Relaxed surfaces of HgPCs2 (R-3m)

Miller indices refer to the conventional cell with roughly a = 6.2 Å, c = 29.4 Å. A slab's termination, or an adsorbate's site, needn't be the most stable one. Unless it was free, the lattice is the bulk crystal's, which may come from another functional.

A (10-11) slab (24 Cs, 12 Hg and 12 P atoms), relaxed in r2SCAN+rVV10:
48
Lattice="10.1362 0 0 3.732 11.7211 0 0 0 32.087" pbc="T T F"
Cs 4.7 8.202 8.488
Cs 2.052 2.566 8.709
Hg 8.549 6.957 8.72
Cs 7.221 3.805 9.641
Cs 9.293 10.273 9.75
P 4.086 5.109 10.419
P 5.908 11.078 10.405
Hg 10.036 0.046 10.731
Hg 11.983 5.882 10.651
P 9.737 6.55 11.194
P 7.857 0.77 11.438
Cs 6.489 7.636 11.999
Cs 4.52 1.767 12.053
Cs 10.418 3.172 12.7
Cs 12.218 9.007 12.654
Hg 7.053 4.124 13.327
Hg 8.888 10.142 13.515
Cs 3.633 5.314 14.076
Cs 5.403 11.175 14.065
Cs 9.293 6.713 14.914
Cs 7.452 0.861 15.056
P 4.096 1.878 15.66
P 5.988 7.815 15.655
Hg 1.866 2.633 16.044
Hg 3.732 8.494 16.044
P 9.773 3.388 16.427
P 11.612 9.173 16.432
Cs 6.416 4.405 17.031
Cs 8.307 10.275 17.173
Cs 2.061 5.813 18.022
Cs 3.831 11.674 18.011
Hg 8.713 6.845 18.572
Hg 6.815 1.142 18.76
Cs 3.45 2.094 19.387
Cs 5.382 7.98 19.433
Cs 9.348 3.5 20.034
Cs 11.111 9.351 20.088
P 6.011 4.496 20.649
P 7.864 10.438 20.893
Hg 3.833 5.221 21.356
Hg 5.617 11.105 21.436
P 9.782 0.157 21.668
P 11.692 5.909 21.682
Cs 8.307 6.714 22.337
Cs 6.647 1.461 22.446
Cs 1.68 2.7 23.378
Hg 9.051 10.031 23.367
Cs 12.9 8.786 23.599

A (10-11) slab (12 Cs, 6 Hg and 6 P atoms), relaxed in r2SCAN+rVV10 with the first 10 atoms held:
24
Lattice="6.1504 0 0 -3.0752 9.6584 0 0 0 31.4273" pbc="T T F"
Cs 0 8.847 12.766
Hg 0 5.319 13.426
Cs 0 1.791 14.085
Cs 3.075 6.807 14.954
P 3.075 3.328 15.604
Hg 3.075 0.979 16.044
P 0 8.289 16.483
Cs 0 4.81 17.133
Cs 0 0.167 18.002
Hg 3.075 6.298 18.661
Hg 3.075 7.72 8.315
Cs 3.075 1.027 8.569
Cs 0 5.753 9.59
P 0 2.344 10.406
Hg 0 0.012 10.828
P 3.075 7.293 11.27
Cs 3.075 3.816 11.899
Cs 3.075 2.746 19.346
Cs 0 7.782 20.125
P 0 4.353 20.833
Hg 0 2.026 21.369
P 3.075 9.294 21.673
Cs 3.075 5.825 22.335
Cs 3.075 0.698 23.304

A (0001) slab (16 Cs, 8 Hg and 8 P atoms), relaxed in r2SCAN+rVV10:
32
Lattice="6.1504 0 0 0 10.6529 0 0 0 35.3676" pbc="T T F"
Hg 0 0.04 8.218
Cs 0 3.594 9.364
Cs 3.075 8.831 9.35
P 3.075 1.729 10.468
P 0 7.127 10.588
Cs 3.075 5.318 11.598
Cs 0 10.641 11.844
Hg 3.075 1.779 12.863
Hg 0 7.081 12.981
Cs 3.075 8.866 14.057
Cs 0 3.544 14.159
P 3.075 1.74 15.258
P 0 7.124 15.375
Cs 0 0.026 16.542
Cs 3.075 5.29 16.463
Hg 3.075 8.805 17.607
Hg 0 3.624 17.761
Cs 3.075 1.75 18.826
Cs 0 7.138 18.905
P 3.075 5.304 19.993
P 0 0.035 20.11
Cs 3.075 8.884 21.209
Cs 0 3.562 21.31
Hg 3.075 5.347 22.387
Hg 0 10.65 22.505
Cs 3.075 1.787 23.523
Cs 0 7.11 23.77
P 3.075 5.301 24.78
P 0 0.046 24.9
Cs 0 3.597 26.017
Cs 3.075 8.834 26.003
Hg 3.075 1.735 27.15

A (01-12) slab (12 Cs, 6 Hg and 6 P atoms), relaxed in r2SCAN+rVV10 with the first 8 atoms held:
24
Lattice="6.1504 0 0 0 10.1362 0 0 0 30.5119" pbc="T T F"
Cs 3.075 9.121 13.179
Cs 0 6.245 13.999
P 3.075 2.3 14.419
Hg 3.075 4.538 15.256
Hg 0 9.606 15.256
P 3.075 6.776 16.093
Cs 0 2.832 16.513
Cs 3.075 10.091 17.333
Cs 3.378 5.741 7.859
Cs 1.058 0.928 8.571
Hg 4.242 9.106 9.284
P 0.313 4.26 9.473
Hg 0.227 6.509 10.254
P 6.119 8.684 11.238
Cs 3.287 4.555 11.526
Cs 0.007 1.867 12.393
Cs 0.008 7.203 18.117
Cs 3.286 4.524 18.988
P 6.119 0.384 19.268
Hg 0.224 2.559 20.255
P 0.313 4.808 21.038
Hg 4.245 10.101 21.236
Cs 1.057 8.137 21.944
Cs 3.378 3.328 22.652

A (10-14) slab (12 Cs, 6 Hg and 6 P atoms), relaxed in r2SCAN+rVV10:
24
Lattice="6.1504 0 0 0 11.8562 0 0 0 29.1409" pbc="T T F"
Cs 0 8.434 7.921
P 3.075 10.466 8.99
Hg 3.075 5.572 9.179
Cs 0 0.605 9.367
Hg 3.075 8.586 10.404
Cs 0 4.707 11.079
P 3.075 6.666 11.874
Cs 3.075 0.041 12.338
Cs 0 8.824 12.447
P 0 1.855 13.053
Cs 3.075 3.832 13.857
Hg 0 0 14.57
Hg 0 5.928 14.57
Cs 3.075 8.025 15.284
P 0 10.002 16.088
Cs 0 3.032 16.694
Cs 3.075 11.816 16.803
P 3.075 5.19 17.267
Cs 0 7.149 18.062
Hg 3.075 3.27 18.737
Cs 0 11.251 19.774
Hg 3.075 6.284 19.962
P 3.075 1.391 20.151
Cs 0 3.422 21.22
